Relaxed structures from a DFT study of these cases:
- tetrakis(dimethylamido)hafnium adsorbed on a full inhibitor layer of pivalic acid (bound by tBuCOOH → C5H9O2* + ½ H2; 3.8 per nm²) on bare Ru(0001)
- the reaction Hf(NMe2)4 → C8H23HfN4* + H* (by C-H scission; Hf(NMe2)4 = tetrakis(dimethylamido)hafnium) at a full inhibitor layer of pivalic acid (bound by tBuCOOH → C5H9O2* + ½ H2; 3.8 per nm²) on bare Ru(0001)
- the reaction [C5H9O2]* + Hf(NMe2)4 → NMe2* + [C5H9O2]Hf(NMe2)3* (Hf(NMe2)4 = tetrakis(dimethylamido)hafnium) at a full inhibitor layer of pivalic acid (bound by tBuCOOH → C5H9O2* + ½ H2; 3.8 per nm²) on bare Ru(0001)
- the reaction Hf(NMe2)4 → Hf(NMe2)3* + NMe2* (Hf(NMe2)4 = tetrakis(dimethylamido)hafnium) at a full inhibitor layer of pivalic acid (bound by tBuCOOH → C5H9O2* + ½ H2; 3.8 per nm²) on bare Ru(0001)
- tetrakis(dimethylamido)hafnium adsorbed on a full inhibitor layer of pivalic acid (bound by tBuCOOH → C5H9O2* + ½ H2; 3.8 per nm²), less one molecule per cell, on bare Ru(0001)
- the reaction Hf(NMe2)4 → C8H23HfN4* + H* (by C-H scission; Hf(NMe2)4 = tetrakis(dimethylamido)hafnium) at a full inhibitor layer of pivalic acid (bound by tBuCOOH → C5H9O2* + ½ H2; 3.8 per nm²), less one molecule per cell, on bare Ru(0001)
- the reaction [C5H9O2]* + Hf(NMe2)4 → NMe2* + [C5H9O2]Hf(NMe2)3* (Hf(NMe2)4 = tetrakis(dimethylamido)hafnium) at a full inhibitor layer of pivalic acid (bound by tBuCOOH → C5H9O2* + ½ H2; 3.8 per nm²), less one molecule per cell, on bare Ru(0001)
- the reaction Hf(NMe2)4 → Hf(NMe2)3* + NMe2* (Hf(NMe2)4 = tetrakis(dimethylamido)hafnium) at a full inhibitor layer of pivalic acid (bound by tBuCOOH → C5H9O2* + ½ H2; 3.8 per nm²), less one molecule per cell, on bare Ru(0001)

They can include metastable forms and reference structures, such as a clean host or a free molecule. Learned potentials proposed many of the starting structures, and made any amorphous part.

A slab (C38H78HfN4O12Ru100), relaxed in r2SCAN+rVV10 with the first 50 atoms held:
233
Lattice="13.485 0 0 -6.7425 11.6784 0 0 0 32.5" pbc="T T F"
Ru 0 1.557 6
Ru 2.697 1.557 6
Ru 5.394 1.557 6
Ru 8.091 1.557 6
Ru 10.788 1.557 6
Ru -1.349 3.893 6
Ru 1.348 3.893 6
Ru 4.045 3.893 6
Ru 6.742 3.893 6
Ru 9.439 3.893 6
Ru -2.697 6.229 6
Ru 0 6.229 6
Ru 2.697 6.229 6
Ru 5.394 6.229 6
Ru 8.091 6.229 6
Ru -4.046 8.564 6
Ru -1.349 8.564 6
Ru 1.348 8.564 6
Ru 4.045 8.564 6
Ru 6.742 8.564 6
Ru -5.394 10.9 6
Ru -2.697 10.9 6
Ru 0 10.9 6
Ru 2.697 10.9 6
Ru 5.394 10.9 6
Ru 1.348 0.779 8.126
Ru 4.045 0.779 8.126
Ru 6.742 0.779 8.126
Ru 9.439 0.779 8.126
Ru 12.136 0.779 8.126
Ru 0 3.114 8.126
Ru 2.697 3.114 8.126
Ru 5.394 3.114 8.126
Ru 8.091 3.114 8.126
Ru 10.788 3.114 8.126
Ru -1.349 5.45 8.126
Ru 1.348 5.45 8.126
Ru 4.045 5.45 8.126
Ru 6.742 5.45 8.126
Ru 9.439 5.45 8.126
Ru -2.697 7.786 8.126
Ru 0 7.786 8.126
Ru 2.697 7.786 8.126
Ru 5.394 7.786 8.126
Ru 8.091 7.786 8.126
Ru -4.046 10.121 8.126
Ru -1.349 10.121 8.126
Ru 1.348 10.121 8.126
Ru 4.045 10.121 8.126
Ru 6.742 10.121 8.126
Ru 8.089 1.55 10.248
Ru 6.741 3.897 10.243
Ru -2.699 6.232 10.243
Ru 5.389 6.225 10.238
Ru 2.692 10.898 10.247
Ru -0.009 1.559 10.251
Ru 2.697 1.562 10.253
Ru 5.399 1.561 10.261
Ru 10.787 1.557 10.261
Ru -1.352 3.889 10.264
Ru 1.351 3.89 10.25
Ru 4.042 3.894 10.252
Ru 9.448 3.889 10.261
Ru -0.001 6.224 10.259
Ru 2.693 6.233 10.257
Ru 8.085 6.237 10.259
Ru -4.045 8.568 10.278
Ru -1.35 8.564 10.259
Ru 1.351 8.572 10.27
Ru 4.034 8.564 10.251
Ru 6.745 8.562 10.263
Ru -5.394 10.895 10.255
Ru -2.702 10.895 10.261
Ru 0.003 10.901 10.28
Ru 5.399 10.894 10.258
Ru 1.346 0.793 12.307
Ru 4.037 0.808 12.266
Ru 6.718 0.812 12.34
Ru 9.414 0.767 12.269
Ru 12.117 0.763 12.307
Ru 2.688 3.105 12.281
Ru 5.42 3.141 12.303
Ru 8.103 3.133 12.269
Ru 0.037 3.152 12.285
Ru -1.336 5.428 12.292
Ru 1.312 5.436 12.29
Ru 9.434 5.402 12.264
Ru 4.009 5.45 12.311
Ru 6.759 5.459 12.278
Ru -2.691 7.75 12.317
Ru 0.006 7.724 12.277
Ru 2.723 7.773 12.338
Ru 5.418 7.808 12.275
Ru -1.343 10.102 12.315
Ru 4.065 10.107 12.28
Ru 6.708 10.087 12.283
Ru -4.064 10.158 12.347
Ru 10.796 3.099 12.353
Ru 8.104 7.764 12.35
Ru 1.332 10.128 12.357
O 1.373 0.65 14.365
O 11.777 0.729 14.375
O 6.273 0.979 14.408
O 10.809 2.749 14.448
O 5.739 3.153 14.368
O 3.747 5.547 14.389
O -2.854 7.37 14.374
O 8.394 7.444 14.428
O 3.201 7.718 14.401
O -1.19 9.88 14.381
O 1.049 9.992 14.438
O -4.215 10.407 14.456
C 11.072 1.614 14.945
C -3.968 7.108 14.916
C 5.842 2.032 14.955
C 3.636 6.671 14.964
C -0.078 9.735 14.961
C -4.931 11.311 14.978
H 8.647 0.548 15.136
H 9.145 4.403 15.074
H -0.398 7.184 15.141
H 7.665 5.296 15.446
H 1.312 7.57 15.423
H 6.184 10.366 15.452
H 3.257 1.734 15.597
H 8.559 2.262 15.593
H 6.2 6.918 15.693
H 3.769 3.406 15.786
C 8.641 5.016 15.829
H -2.172 5.098 15.772
H 5.613 5.259 15.814
H 7.407 9.117 15.751
C 8.885 1.275 15.92
C 0.322 7.573 15.869
H 3.778 10.796 15.941
C 3.823 2.416 16.237
C 9.501 6.238 16.176
H 4.705 8.82 16.206
C 6.948 10.02 16.154
H -2.009 11.556 16.222
H -0.114 1.094 16.273
C 10.379 1.251 16.254
C 5.594 6.234 16.295
H -2.195 8.685 16.293
C -0.062 9.001 16.308
C 5.281 1.956 16.371
C 4.16 6.748 16.396
C -5.472 11.104 16.388
C -2.588 5.751 16.544
H 8.507 4.403 16.723
H -1.907 6.577 16.698
H 0.31 6.905 16.733
H 1.88 9.851 16.715
C 3.985 11.528 16.722
H 6.355 0.157 16.838
H 8.323 0.984 16.809
C 5.333 0.527 16.858
C 0.649 0.704 16.942
C 4.187 8.173 16.908
H -3.863 9.768 16.914
H 6.122 3.877 16.978
H 3.209 4.86 16.956
C -1.414 8.964 16.996
H 5.026 11.444 17.011
H 1.403 1.479 17.078
H 10.356 3.259 17.065
H 7.956 7.479 17.101
H 3.187 8.559 17.056
H 6.466 9.78 17.103
H 3.354 2.436 17.224
C 10.71 2.27 17.339
C 6.031 2.862 17.349
C 3.319 5.874 17.332
H 6.042 6.166 17.29
C 0.987 9.562 17.259
C 8.906 7.013 17.355
H -1.665 9.924 17.434
C -4.438 10.57 17.364
H 11.785 2.328 17.517
H -2.647 5.19 17.481
H 2.324 6.3 17.472
H 7.031 2.482 17.557
H 3.371 11.286 17.593
H -3.891 7.788 17.691
H -3.758 11.355 17.688
H -1.384 8.233 17.809
H 0.613 10.435 17.796
H 0.202 0.494 17.918
H 4.965 0.47 17.886
H 4.714 8.202 17.866
H 1.249 8.809 18.007
H -0.266 4.347 18.092
H 8.754 6.329 18.194
H -4.949 10.178 18.248
H 10.231 1.967 18.273
H 5.48 2.892 18.293
H 3.808 5.829 18.309
H -0.373 6 18.709
C -0.215 4.96 19.006
H 7.636 4.573 19.065
H 9.105 3.596 19.217
H 0.811 4.869 19.399
H -2.74 9.414 19.492
H -0.962 2.475 19.673
C 8.371 4.172 19.781
N -1.201 4.557 19.986
H -0.403 8.693 19.957
H -4.071 8.468 20.162
H 7.822 3.482 20.442
C -3.059 8.825 20.362
C -0.943 3.219 20.482
N 9.02 5.224 20.523
H 7.386 6.579 20.544
N -2.167 7.714 20.609
C -0.802 8.154 20.829
H 0.041 3.146 20.971
Hf -2.55 5.747 20.953
H -0.139 7.299 21.01
H 11.788 2.923 21.218
C 8.063 6.051 21.234
H -3.102 9.512 21.222
H -0.719 8.826 21.697
H 8.574 6.813 21.838
H 7.442 5.46 21.924
H 9.731 3.784 22.924
N -2.374 5.367 22.953
H -0.991 6.895 23.365
C 10.4 4.298 23.62
C -1.521 6.085 23.872
H 11.088 3.548 24.042
H -0.765 5.427 24.329
H 9.786 4.675 24.453
H -2.097 6.535 24.696

A slab (C38H78HfN4O12Ru100), relaxed in r2SCAN+rVV10 with the first 50 atoms held:
233
Lattice="13.485 0 0 -6.7425 11.6784 0 0 0 32.5" pbc="T T F"
Ru 0 1.557 6
Ru 2.697 1.557 6
Ru 5.394 1.557 6
Ru 8.091 1.557 6
Ru 10.788 1.557 6
Ru -1.349 3.893 6
Ru 1.348 3.893 6
Ru 4.045 3.893 6
Ru 6.742 3.893 6
Ru 9.439 3.893 6
Ru -2.697 6.229 6
Ru 0 6.229 6
Ru 2.697 6.229 6
Ru 5.394 6.229 6
Ru 8.091 6.229 6
Ru -4.046 8.564 6
Ru -1.349 8.564 6
Ru 1.348 8.564 6
Ru 4.045 8.564 6
Ru 6.742 8.564 6
Ru -5.394 10.9 6
Ru -2.697 10.9 6
Ru 0 10.9 6
Ru 2.697 10.9 6
Ru 5.394 10.9 6
Ru 1.348 0.779 8.126
Ru 4.045 0.779 8.126
Ru 6.742 0.779 8.126
Ru 9.439 0.779 8.126
Ru 12.136 0.779 8.126
Ru 0 3.114 8.126
Ru 2.697 3.114 8.126
Ru 5.394 3.114 8.126
Ru 8.091 3.114 8.126
Ru 10.788 3.114 8.126
Ru -1.349 5.45 8.126
Ru 1.348 5.45 8.126
Ru 4.045 5.45 8.126
Ru 6.742 5.45 8.126
Ru 9.439 5.45 8.126
Ru -2.697 7.786 8.126
Ru 0 7.786 8.126
Ru 2.697 7.786 8.126
Ru 5.394 7.786 8.126
Ru 8.091 7.786 8.126
Ru -4.046 10.121 8.126
Ru -1.349 10.121 8.126
Ru 1.348 10.121 8.126
Ru 4.045 10.121 8.126
Ru 6.742 10.121 8.126
Ru 8.089 1.549 10.248
Ru 6.74 3.897 10.243
Ru -2.7 6.232 10.244
Ru 5.39 6.225 10.237
Ru 2.691 10.898 10.248
Ru -0.011 1.558 10.252
Ru 2.696 1.562 10.255
Ru 5.398 1.561 10.261
Ru 10.787 1.557 10.262
Ru -1.353 3.889 10.266
Ru 1.352 3.89 10.251
Ru 4.041 3.892 10.251
Ru 9.449 3.891 10.262
Ru -0.001 6.224 10.26
Ru 2.692 6.233 10.258
Ru 8.086 6.237 10.261
Ru -4.044 8.567 10.277
Ru -1.349 8.566 10.259
Ru 1.35 8.572 10.272
Ru 4.033 8.562 10.253
Ru 6.745 8.563 10.265
Ru -5.394 10.894 10.254
Ru -2.703 10.894 10.261
Ru 0.003 10.9 10.281
Ru 5.4 10.894 10.258
Ru 1.341 0.791 12.309
Ru 4.036 0.808 12.267
Ru 6.718 0.812 12.342
Ru 9.412 0.768 12.268
Ru 12.112 0.762 12.311
Ru 2.687 3.103 12.283
Ru 5.417 3.142 12.3
Ru 8.104 3.132 12.268
Ru 0.038 3.152 12.286
Ru -1.337 5.427 12.295
Ru 1.311 5.435 12.292
Ru 4.009 5.446 12.31
Ru 9.433 5.402 12.267
Ru 6.758 5.46 12.278
Ru 0.006 7.723 12.279
Ru -2.687 7.752 12.315
Ru 2.722 7.771 12.339
Ru 5.419 7.808 12.276
Ru -1.343 10.102 12.32
Ru 4.066 10.107 12.28
Ru 6.707 10.086 12.284
Ru -4.064 10.156 12.347
Ru 10.794 3.099 12.355
Ru 8.107 7.764 12.352
Ru 1.333 10.129 12.36
O 1.34 0.626 14.365
O 11.742 0.72 14.377
O 6.265 0.99 14.41
O 10.785 2.744 14.448
O 5.739 3.166 14.363
O 3.767 5.54 14.392
O -2.833 7.374 14.372
O 8.414 7.428 14.429
O 3.218 7.711 14.394
O -1.18 9.88 14.388
O 1.057 10.005 14.447
O -4.225 10.397 14.453
C 5.829 2.044 14.95
C -3.944 7.103 14.915
C 11.047 1.611 14.95
C 3.653 6.665 14.962
C -0.069 9.747 14.973
C -4.953 11.29 14.975
H 9.16 4.398 15.082
H 8.589 0.57 15.248
H -0.325 7.191 15.176
H 6.167 10.326 15.448
H 3.248 1.642 15.541
H 7.69 5.305 15.467
H 1.368 7.622 15.482
H 8.561 2.3 15.643
H 3.68 3.341 15.69
H -2.146 5.085 15.748
H 6.208 7.055 15.673
H 7.402 9.087 15.736
C 8.667 5.015 15.841
H 5.707 5.368 15.758
C 0.372 7.606 15.914
C 8.874 1.317 15.995
H 3.726 10.811 15.963
C 6.935 9.983 16.147
C 3.769 2.367 16.17
C 9.538 6.232 16.175
H 4.596 8.861 16.236
H -1.975 11.553 16.23
H -0.134 1.06 16.276
C 10.379 1.266 16.278
C 5.643 6.329 16.264
H -2.179 8.674 16.295
C -0.052 9.029 16.329
C 5.241 1.97 16.352
C 4.182 6.755 16.39
C -5.491 11.073 16.384
C -2.546 5.744 16.523
H 8.535 4.405 16.738
H -1.86 6.569 16.66
C 3.973 11.538 16.737
H 0.362 6.948 16.786
H 1.872 9.916 16.766
H 6.367 0.218 16.873
C 5.333 0.553 16.867
C 0.627 0.667 16.945
H 8.339 1.08 16.917
H 5.958 3.941 16.946
C 4.119 8.17 16.925
H -3.876 9.74 16.894
H 3.438 4.786 16.968
C -1.41 8.97 17.004
H 5.022 11.431 16.989
H 1.38 1.442 17.086
H 3.278 2.393 17.146
H 10.392 3.273 17.089
H 8.009 7.475 17.123
H 3.094 8.487 17.073
H 6.456 9.731 17.096
C 10.761 2.286 17.347
C 5.934 2.924 17.324
C 3.412 5.813 17.319
H 6.103 6.256 17.253
C 0.971 9.62 17.292
C -4.446 10.542 17.35
H 2.369 6.121 17.412
C 8.962 7.008 17.363
H -1.683 9.928 17.435
H 11.844 2.348 17.473
H 6.958 2.608 17.527
H -2.589 5.189 17.464
H 3.386 11.306 17.629
H -3.828 7.78 17.69
H -3.762 11.329 17.662
H -1.375 8.245 17.823
H 0.572 10.491 17.813
H 0.178 0.452 17.919
H 4.946 0.5 17.889
H 4.637 8.218 17.887
H -0.193 4.487 18.079
H 1.228 8.878 18.054
H 8.821 6.321 18.202
H -4.945 10.153 18.241
H 10.328 1.983 18.304
H 5.386 2.923 18.27
H 3.866 5.85 18.314
H -0.422 6.112 18.739
H 7.593 4.615 19.05
C -0.195 5.078 19.009
H 8.996 3.55 19.234
H 0.829 5.047 19.415
H -2.786 9.373 19.5
H -0.839 2.521 19.591
C 8.286 4.172 19.782
N -1.162 4.584 19.966
H -4.113 8.347 20.049
H -0.462 8.748 20.079
C -3.13 8.735 20.327
C -0.828 3.245 20.417
H 7.686 3.518 20.434
N 8.983 5.184 20.536
H 7.441 6.646 20.522
N -2.204 7.655 20.583
H 0.177 3.21 20.868
Hf -2.579 5.678 20.944
C -0.884 8.161 20.91
H -0.187 7.339 21.107
H -1.541 2.902 21.173
C 8.069 6.075 21.225
H -3.256 9.387 21.207
H 8.618 6.807 21.836
H -0.895 8.809 21.8
H 7.398 5.53 21.906
H -0.216 5.596 22.738
N -2.279 5.221 22.913
H 9.244 4.69 23.431
C -0.959 5.331 23.497
H -0.638 4.379 23.947
C 10.23 4.792 23.889
H 10.497 3.817 24.326
H -0.915 6.097 24.288
H 10.143 5.504 24.725

A slab (C38H78HfN4O12Ru100), relaxed in r2SCAN+rVV10 with the first 50 atoms held:
233
Lattice="13.485 0 0 -6.7425 11.6784 0 0 0 32.5" pbc="T T F"
Ru 0 1.557 6
Ru 2.697 1.557 6
Ru 5.394 1.557 6
Ru 8.091 1.557 6
Ru 10.788 1.557 6
Ru -1.349 3.893 6
Ru 1.348 3.893 6
Ru 4.045 3.893 6
Ru 6.742 3.893 6
Ru 9.439 3.893 6
Ru -2.697 6.229 6
Ru 0 6.229 6
Ru 2.697 6.229 6
Ru 5.394 6.229 6
Ru 8.091 6.229 6
Ru -4.046 8.564 6
Ru -1.349 8.564 6
Ru 1.348 8.564 6
Ru 4.045 8.564 6
Ru 6.742 8.564 6
Ru -5.394 10.9 6
Ru -2.697 10.9 6
Ru 0 10.9 6
Ru 2.697 10.9 6
Ru 5.394 10.9 6
Ru 1.348 0.779 8.126
Ru 4.045 0.779 8.126
Ru 6.742 0.779 8.126
Ru 9.439 0.779 8.126
Ru 12.136 0.779 8.126
Ru 0 3.114 8.126
Ru 2.697 3.114 8.126
Ru 5.394 3.114 8.126
Ru 8.091 3.114 8.126
Ru 10.788 3.114 8.126
Ru -1.349 5.45 8.126
Ru 1.348 5.45 8.126
Ru 4.045 5.45 8.126
Ru 6.742 5.45 8.126
Ru 9.439 5.45 8.126
Ru -2.697 7.786 8.126
Ru 0 7.786 8.126
Ru 2.697 7.786 8.126
Ru 5.394 7.786 8.126
Ru 8.091 7.786 8.126
Ru -4.046 10.121 8.126
Ru -1.349 10.121 8.126
Ru 1.348 10.121 8.126
Ru 4.045 10.121 8.126
Ru 6.742 10.121 8.126
Ru 8.089 1.55 10.246
Ru 4.041 3.895 10.249
Ru 6.744 3.899 10.237
Ru -2.704 6.233 10.241
Ru 5.389 6.225 10.237
Ru 2.694 10.899 10.248
Ru -0.008 1.553 10.259
Ru 2.697 1.561 10.253
Ru 5.399 1.561 10.256
Ru 10.788 1.555 10.266
Ru -1.354 3.887 10.263
Ru 1.351 3.887 10.252
Ru 9.448 3.888 10.26
Ru -0.002 6.225 10.259
Ru 2.698 6.235 10.255
Ru 8.086 6.237 10.257
Ru -4.043 8.567 10.276
Ru -1.35 8.566 10.255
Ru 1.353 8.574 10.267
Ru 4.036 8.564 10.25
Ru 6.745 8.563 10.264
Ru -5.394 10.897 10.256
Ru -2.7 10.896 10.256
Ru 0.003 10.902 10.278
Ru 5.399 10.898 10.263
Ru 1.353 0.788 12.324
Ru 4.037 0.811 12.262
Ru 6.712 0.81 12.333
Ru 9.414 0.769 12.274
Ru 12.117 0.766 12.328
Ru 0.042 3.13 12.297
Ru 2.699 3.094 12.279
Ru 5.421 3.145 12.293
Ru 8.105 3.136 12.265
Ru -1.356 5.443 12.306
Ru 1.328 5.447 12.303
Ru 4.012 5.445 12.312
Ru 9.432 5.4 12.262
Ru 6.759 5.461 12.274
Ru 0.009 7.737 12.269
Ru -2.685 7.756 12.315
Ru 2.722 7.776 12.338
Ru 5.419 7.807 12.273
Ru -1.342 10.101 12.315
Ru 4.069 10.109 12.282
Ru 6.706 10.088 12.283
Ru -4.055 10.153 12.337
Ru 10.787 3.1 12.361
Ru 8.106 7.766 12.35
Ru 1.335 10.125 12.351
H -0.01 4.687 13.401
O 1.389 0.597 14.408
O 11.82 0.789 14.436
O 6.207 0.966 14.41
O 5.751 3.161 14.366
O 3.749 5.535 14.425
O -2.821 7.404 14.397
O 8.423 7.466 14.444
O 3.209 7.712 14.424
O -1.19 9.868 14.403
O 1.053 9.966 14.443
O -4.182 10.359 14.449
O 10.84 2.804 14.514
H 8.766 0.523 14.724
C 5.8 2.033 14.94
C -3.938 7.132 14.922
C 11.078 1.654 14.986
H 9.211 4.38 15.048
C 3.671 6.675 14.97
C -0.074 9.727 14.97
C -4.906 11.243 14.985
H 7.73 5.295 15.323
H -0.333 7.132 15.291
H 8.48 2.159 15.354
H 0.644 3.786 15.374
H 6.187 10.343 15.426
H 6.275 7.066 15.476
H 1.364 7.598 15.517
C 8.824 1.158 15.619
H 3.186 1.774 15.565
H 5.774 5.387 15.649
H 3.739 3.439 15.669
H -2.136 5.126 15.681
H 7.36 9.038 15.672
C 8.674 5.004 15.769
H 1.871 5.095 15.831
H 3.736 10.759 15.836
C 0.379 7.598 15.979
C 1.088 4.418 16.143
C 5.754 6.363 16.13
H 4.625 8.896 16.124
C 6.937 9.94 16.113
C 10.242 1.194 16.192
C 3.762 2.473 16.176
C 9.53 6.219 16.155
H -2.079 11.589 16.216
H 8.145 0.718 16.35
H -0.075 0.952 16.349
C 5.209 1.991 16.345
C -0.04 9.031 16.34
C 4.31 6.793 16.358
H -2.155 8.647 16.355
C -5.448 10.97 16.386
C -2.563 5.713 16.498
C 3.892 11.478 16.64
H -0.744 2.982 16.668
H 8.473 4.399 16.656
H -1.884 6.523 16.742
H 1.913 9.845 16.688
H -3.872 9.579 16.829
H 6.242 0.2 16.929
C 5.224 0.576 16.873
H 6.043 3.925 16.908
H 0.404 7.002 16.898
C 4.251 8.21 16.876
H 4.935 11.436 16.942
C 0.697 0.545 16.997
H 3.62 4.824 17.031
C -1.383 8.985 17.042
H 1.463 1.31 17.141
H 10.218 3.174 17.085
H 6.286 6.313 17.082
H 8.053 7.502 17.137
H 3.234 8.498 17.124
H 6.45 9.687 17.056
H 3.28 2.554 17.155
C 5.981 2.91 17.291
C 1.016 9.63 17.255
C -4.426 10.365 17.329
C 10.257 2.134 17.394
N 0.69 4.359 17.37
H -2.663 5.072 17.375
C 3.672 5.851 17.379
C 8.949 6.936 17.379
H -1.667 9.951 17.444
H 6.997 2.541 17.451
H 3.278 11.189 17.495
C -0.413 3.425 17.606
H 2.66 6.236 17.599
H 0.673 10.55 17.732
H -3.724 11.116 17.688
H -3.806 7.624 17.808
H 4.868 8.304 17.775
H 4.792 0.547 17.878
H -1.318 8.288 17.886
H 0.26 0.303 17.973
H 9.378 1.925 18.012
H 11.137 1.965 18.016
H 1.25 8.91 18.044
H -1.245 3.953 18.053
H 8.695 6.192 18.142
H -4.939 9.936 18.195
H -0.11 2.632 18.292
H 5.474 2.936 18.261
H 4.27 5.865 18.293
H -1.48 6.014 19.284
H 3.524 2.241 19.428
H 1.767 2.396 19.414
Hf 1.344 5.239 19.374
H 3.679 7.315 19.618
H 2.82 8.851 19.567
H -2.31 4.551 19.814
C 2.669 2.656 19.978
N 1.598 7.167 19.976
N 2.79 4.094 20.149
C -1.561 5.299 20.112
C 2.864 7.876 20.071
H 0.489 8.957 20.158
H 4.894 4.155 20.318
N -0.283 4.679 20.41
H -0.412 7.492 20.551
C 0.565 7.965 20.621
H 2.612 2.141 20.948
C 3.993 4.456 20.869
H 4.037 5.533 21.033
H -1.963 5.839 20.98
H -1.074 2.831 21.059
H 3.123 8.061 21.124
C -0.421 3.643 21.412
H 0.55 3.22 21.664
H 0.792 8.113 21.686
H 4.026 3.965 21.851
H -0.866 4.042 22.333
